Relaxed structures: R-3m Sb2Te2Se(0001) on R-3c GaF3(01-12)

5 cells of Sb2Te2Se(0001) on 3 of GaF3(01-12), with [10-10] along [20-2-1]; the film is strained by +3.7% and −4.7% in the plane and +1.0% along its normal. The learned potential PET-MAD placed the film on the substrate, for up to three pairs of terminations. DFT then relaxed up to 6 Å on each side of the interface, with the rest of the substrate held and the rest of the film rigid, and the same atoms of each slab alone.

The interface (108 F, 36 Ga, 30 Sb, 15 Se and 30 Te atoms), relaxed in r2SCAN+rVV10:
219
Lattice="4.8291 5.2051 0 -9.6583 5.2051 0 0 0 64.8" pbc="T T F"
F -7.863 4.509 6.899
F -3.034 4.509 6.899
F 1.795 4.509 6.899
F -1.341 2.786 8.117
F -6.171 7.991 8.117
F -1.341 7.991 8.117
F -5.623 5.443 8.175
F -0.794 5.444 8.175
F 4.035 5.444 8.175
Ga -7.199 4.38 8.508
Ga -2.37 4.38 8.508
Ga 2.459 4.38 8.508
Ga -0.003 1.753 8.846
Ga -4.832 6.958 8.846
Ga -0.003 6.958 8.846
F -3.856 3.287 9.123
F 0.973 3.287 9.123
F -8.097 6.013 9.112
F -3.268 6.013 9.112
F 1.561 6.013 9.112
F -3.856 8.492 9.123
F -6.632 4.224 10.372
F -1.802 4.224 10.372
F 3.027 4.224 10.372
F -0.721 1.61 10.531
F -5.55 6.815 10.531
F -0.721 6.815 10.531
F -3.312 2.462 11.737
F 1.517 2.462 11.737
F -8.768 5.069 11.732
F -3.938 5.069 11.732
F 0.891 5.069 11.732
F -3.312 7.667 11.737
Ga -7.233 4.059 12.178
Ga -2.404 4.059 12.178
Ga 2.426 4.059 12.178
Ga 0.007 1.45 12.254
Ga -4.822 6.655 12.254
Ga 0.007 6.655 12.254
F -0.879 3.056 12.695
F -6.365 5.658 12.695
F -1.536 5.658 12.695
F 3.293 5.658 12.695
F -5.708 8.261 12.695
F -0.879 8.261 12.695
F 0.657 1.268 13.98
F -3.072 3.871 13.98
F 1.757 3.871 13.98
F -4.172 6.473 13.98
F 0.657 6.473 13.98
F -3.072 9.076 13.98
F -1.536 2.083 15.265
F -5.708 4.686 15.265
F -0.879 4.686 15.265
F 3.95 4.686 15.265
F -6.365 7.288 15.265
F -1.536 7.288 15.265
Ga 0 1.087 15.746
Ga -2.415 3.69 15.746
Ga 2.415 3.69 15.746
Ga -4.829 6.292 15.746
Ga 0 6.292 15.746
Ga -2.415 8.895 15.746
F -3.951 2.693 16.226
F 0.879 2.693 16.226
F -8.122 5.296 16.226
F -3.293 5.296 16.226
F 1.536 5.296 16.226
F -3.95 7.898 16.226
F -0.657 0.906 17.511
F -1.757 3.508 17.511
F 3.072 3.508 17.511
F -5.487 6.111 17.511
F -0.657 6.111 17.511
F -1.757 8.713 17.511
F 1.536 1.721 18.796
F -3.951 4.324 18.796
F 0.879 4.324 18.796
F -3.293 6.926 18.796
F 1.536 6.926 18.796
F -3.951 9.529 18.796
Ga 0 0.725 19.277
Ga -2.415 3.327 19.277
Ga 2.415 3.327 19.277
Ga -4.829 5.93 19.277
Ga 0 5.93 19.277
Ga -2.415 8.532 19.277
F -0.879 2.331 19.758
F -6.365 4.934 19.758
F -1.536 4.934 19.758
F 3.293 4.934 19.758
F -5.708 7.536 19.758
F -0.879 7.536 19.758
F -3.072 3.146 21.043
F 1.757 3.146 21.043
F -9.001 5.749 21.043
F -4.172 5.749 21.043
F 0.657 5.749 21.043
F -3.072 8.351 21.043
F -1.536 1.359 22.328
F -5.708 3.961 22.328
F -0.879 3.961 22.328
F -6.365 6.564 22.328
F -1.536 6.564 22.328
F -5.708 9.166 22.328
Ga -0.011 0.357 22.836
Ga -2.418 2.965 22.769
Ga 2.41 2.964 22.768
Ga -4.839 5.562 22.837
Ga -0.01 5.564 22.83
Ga -2.418 8.169 22.772
F 0.896 1.951 23.291
F -8.13 4.557 23.287
F -3.306 4.55 23.293
F 1.523 4.552 23.288
F -3.935 7.159 23.287
F 0.895 7.162 23.285
F -1.698 2.798 24.498
F -6.551 7.981 24.505
F -1.701 8.006 24.504
F -5.459 5.384 24.638
F -0.639 5.396 24.623
F 4.19 5.393 24.636
F 1.445 6.301 25.843
F -3.995 3.573 25.94
F 0.797 3.558 25.89
F -3.384 6.297 25.873
F -4.003 8.778 25.86
F -8.246 6.272 25.956
Ga -2.419 2.632 26.181
Ga 2.369 2.622 26.184
Ga -2.436 7.851 26.189
Ga -0.056 5.228 26.448
Ga -4.883 5.229 26.478
Ga 4.734 5.181 26.477
F -6.458 4.166 26.847
F -1.617 4.157 26.832
F 3.141 4.16 26.814
F -1.098 1.583 26.932
F -5.917 6.818 26.894
F -1.09 6.808 26.904
F 0.668 5.135 28.043
F -4.183 5.142 28.086
F -4.297 10.116 28.092
Te -3.981 7.514 30.345
Te -4.972 3.249 30.388
Te -1.147 4.327 30.41
Te 2.772 5.419 30.39
Te -7.837 6.525 30.359
Sb -2.699 2.556 32.14
Sb 1.173 3.62 32.109
Sb -5.579 5.701 32.083
Sb -1.736 6.729 32.115
Sb -4.613 9.868 32.062
Se -0.416 1.792 33.92
Se -7.165 3.884 33.908
Se -3.347 4.903 33.934
Se 0.517 5.953 33.943
Se -6.192 8.038 33.874
Sb -4.905 3.07 35.709
Sb -1.042 4.111 35.709
Sb 2.822 5.152 35.709
Sb -7.802 6.193 35.709
Sb -3.939 7.234 35.709
Te -2.636 2.336 37.453
Te 1.227 3.377 37.453
Te -5.533 5.459 37.453
Te -1.67 6.5 37.453
Te -4.568 9.623 37.453
Te -0.436 1.792 40.625
Te -3.334 4.915 40.625
Te 0.529 5.956 40.625
Te -6.231 8.038 40.625
Te -2.368 9.079 40.625
Sb -4.93 3.141 42.368
Sb -1.067 4.182 42.368
Sb 2.796 5.223 42.368
Sb -7.828 6.264 42.368
Sb -3.965 7.305 42.368
Se -2.662 2.406 44.161
Se 1.202 3.447 44.161
Se -5.559 5.529 44.161
Se -1.696 6.57 44.161
Se -4.593 9.693 44.161
Sb -0.398 1.682 45.956
Sb -3.295 4.805 45.956
Sb 0.568 5.846 45.956
Sb -6.193 7.928 45.956
Sb -2.329 8.969 45.956
Te -4.89 3.03 47.699
Te -1.026 4.071 47.699
Te 2.837 5.112 47.699
Te -7.787 6.153 47.699
Te -3.924 7.194 47.699
Te -2.69 2.486 50.871
Te 1.173 3.527 50.871
Te -5.587 5.609 50.871
Te -1.724 6.65 50.871
Te -4.622 9.773 50.871
Sb -0.423 1.753 52.614
Sb -3.321 4.876 52.614
Sb 0.543 5.917 52.614
Sb -6.218 7.999 52.614
Sb -2.355 9.04 52.614
Se -4.895 3.024 54.416
Se -1.032 4.066 54.416
Se 2.831 5.107 54.416
Se -7.793 6.147 54.416
Se -3.929 7.189 54.416
Sb -2.615 2.252 56.222
Sb 1.249 3.293 56.222
Sb -5.512 5.375 56.222
Sb -1.649 6.416 56.222
Sb -4.546 9.539 56.222
Te -0.341 1.504 57.954
Te -3.239 4.627 57.954
Te 0.625 5.668 57.954
Te -6.136 7.75 57.954
Te -2.273 8.791 57.954

The strained slab of R-3m Sb2Te2Se(0001) alone (30 Sb, 15 Se and 30 Te atoms), relaxed in r2SCAN+rVV10:
75
Lattice="4.8291 5.2051 0 -9.6583 5.2051 0 0 0 40.96" pbc="T T F"
Te -4.993 3.316 6.691
Te -1.13 4.358 6.69
Te 2.735 5.399 6.689
Te -7.888 6.44 6.689
Te -4.024 7.481 6.688
Sb -2.721 2.568 8.422
Sb 1.145 3.608 8.42
Sb -5.618 5.691 8.421
Sb -1.754 6.731 8.423
Sb -4.649 9.855 8.421
Se -0.438 1.795 10.226
Se -3.337 4.918 10.227
Se 0.527 5.958 10.227
Se -6.233 8.04 10.226
Se -2.369 9.08 10.227
Sb -4.915 3.072 12.027
Sb -1.051 4.113 12.027
Sb 2.812 5.154 12.027
Sb -7.812 6.195 12.027
Sb -3.949 7.236 12.027
Te -2.646 2.338 13.77
Te 1.218 3.379 13.77
Te -5.543 5.461 13.77
Te -1.68 6.502 13.77
Te -4.577 9.625 13.77
Te -0.446 1.794 16.943
Te -3.344 4.917 16.943
Te 0.52 5.958 16.943
Te -6.241 8.04 16.943
Te -2.378 9.081 16.943
Sb -4.94 3.143 18.686
Sb -1.077 4.184 18.686
Sb 2.787 5.225 18.686
Sb -7.838 6.266 18.686
Sb -3.974 7.307 18.686
Se -2.671 2.408 20.479
Se 1.192 3.449 20.479
Se -5.569 5.531 20.479
Se -1.706 6.572 20.479
Se -4.603 9.695 20.479
Sb -0.407 1.684 22.273
Sb -3.305 4.807 22.273
Sb 0.558 5.848 22.273
Sb -6.202 7.93 22.273
Sb -2.339 8.971 22.273
Te -4.899 3.032 24.017
Te -1.036 4.073 24.017
Te 2.827 5.114 24.017
Te -7.797 6.155 24.017
Te -3.933 7.196 24.017
Te -2.7 2.488 27.189
Te 1.164 3.529 27.189
Te -5.597 5.611 27.189
Te -1.734 6.652 27.189
Te -4.631 9.775 27.189
Sb -0.433 1.755 28.932
Sb -3.33 4.878 28.932
Sb 0.533 5.919 28.932
Sb -6.228 8.001 28.932
Sb -2.365 9.042 28.932
Se -4.905 3.026 30.734
Se -1.042 4.067 30.734
Se 2.822 5.109 30.734
Se -7.802 6.149 30.734
Se -3.939 7.191 30.734
Sb -2.624 2.254 32.54
Sb 1.239 3.295 32.54
Sb -5.522 5.377 32.54
Sb -1.658 6.418 32.54
Sb -4.556 9.541 32.54
Te -0.351 1.506 34.272
Te -3.248 4.629 34.272
Te 0.615 5.67 34.272
Te -6.146 7.752 34.272
Te -2.282 8.793 34.272
